Relaxed structures: Ir3Se2Te4

Films of Ir3Se2Te4 were cut with (100) or (110) faces. Each has the bulk's composition, and bare surfaces. Indices refer to the conventional cell of the ordered crystal (C2/m). The in-plane lattice was held at the bulk's, and all atoms relaxed.

Ir3Se2Te4 (C2/m), relaxed in N12 (VASP):
{"group": "C2/m", "cell": {"a": 19.431, "b": 3.933, "c": 5.188, "beta": 92.5}, "sites": [["Ir", "2a", 0, 0, 0], ["Ir", "4i", 0.1588, 0.5, 0.4854], ["Se", "4i", 0.1196, 0, 0.2135], ["Te", "4i", 0.0453, 0.5, 0.723], ["Te", "4i", 0.2201, 0, 0.7383]]}

The (100) surface of Ir3Se2Te4 (C2/m), 9.7 Å film, relaxed in r2SCAN (VASP):
9
Lattice="3.9425 0 0 0 5.2765 0 0 0 21.5685" pbc="T T F"
Te 1.971 4.167 6.6
Ir 0 2.942 7.767
Se 1.971 1.477 8.413
Te 0 4.22 9.92
Ir 1.971 0.444 10.784
Te 0 1.945 11.648
Se 1.971 4.688 13.155
Ir 0 3.224 13.802
Te 1.971 1.999 14.968

The (100) surface of Ir3Se2Te4 (C2/m), 9.7 Å film, relaxed in PBEsol (VASP):
9
Lattice="3.9353 0 0 0 5.1757 0 0 0 21.5685" pbc="T T F"
Te 1.968 4.103 6.651
Ir 0 2.846 7.772
Se 1.968 1.415 8.407
Te 0 4.141 9.916
Ir 1.968 0.436 10.784
Te 0 1.907 11.652
Se 1.968 4.633 13.161
Ir 0 3.201 13.797
Te 1.968 1.944 14.917

The (100) surface of Ir3Se2Te4 (C2/m), 9.7 Å film, relaxed in N12 (VASP):
9
Lattice="3.9329 0 0 0 5.1879 0 0 0 21.5685" pbc="T T F"
Te 1.966 4.077 6.652
Ir 0 2.861 7.789
Se 1.966 1.434 8.418
Te 0 4.156 9.926
Ir 1.966 0.437 10.784
Te 0 1.906 11.642
Se 1.966 4.628 13.151
Ir 0 3.201 13.78
Te 1.966 1.985 14.917

The (110) surface of Ir3Se2Te4 (C2/m), 7.7 Å film, relaxed in r2SCAN (VASP):
18
Lattice="5.2765 0.0107 0 -0.4238 9.9778 0 0 0 20.3606" pbc="T T F"
Te 1.138 9.521 6.514
Te 3.66 5.224 7.314
Ir 2.57 7.585 7.306
Se 1.028 2.951 7.755
Ir 0.134 0.711 8.386
Se 3.947 8.537 8.93
Te 1.121 6.583 9.128
Ir 2.396 4.266 9.471
Te 3.737 2.06 9.868
Te 1.545 0.303 10.492
Ir 2.462 8.075 10.889
Te 3.737 5.757 11.233
Se 0.911 3.804 11.431
Ir 5.148 1.652 11.975
Se 3.83 9.389 12.606
Te 1.197 7.117 13.046
Ir 2.288 4.756 13.054
Te 3.72 2.819 13.846

The (110) surface of Ir3Se2Te4 (C2/m), 7.7 Å film, relaxed in PBEsol (VASP):
18
Lattice="5.1757 0.0004 0 -0.4352 9.9275 0 0 0 20.3606" pbc="T T F"
Te 1.047 9.439 6.508
Te 3.592 5.173 7.347
Ir 2.476 7.521 7.299
Se 0.96 2.98 7.776
Ir 0.134 0.726 8.373
Se 3.858 8.491 8.905
Te 1.038 6.545 9.141
Ir 2.324 4.245 9.491
Te 3.66 2.057 9.866
Te 1.515 0.284 10.494
Ir 2.417 8.023 10.87
Te 3.703 5.723 11.219
Se 0.882 3.777 11.455
Ir 5.042 1.614 11.988
Se 3.781 9.288 12.584
Te 1.148 7.095 13.014
Ir 2.265 4.747 13.062
Te 3.694 2.829 13.853

The (110) surface of Ir3Se2Te4 (C2/m), 7.7 Å film, relaxed in N12 (VASP):
18
Lattice="5.1879 0.0037 0 -0.4297 9.9037 0 0 0 20.3606" pbc="T T F"
Te 1.041 9.414 6.493
Te 3.514 5.16 7.325
Ir 2.477 7.519 7.302
Se 0.97 2.964 7.79
Ir 0.139 0.72 8.367
Se 3.871 8.472 8.901
Te 1.084 6.528 9.155
Ir 2.328 4.226 9.504
Te 3.678 2.042 9.877
Te 1.511 0.296 10.484
Ir 2.431 8.016 10.857
Te 3.676 5.714 11.206
Se 0.889 3.77 11.459
Ir 5.051 1.619 11.994
Se 3.79 9.278 12.571
Te 1.246 7.082 13.035
Ir 2.283 4.723 13.058
Te 3.719 2.828 13.868
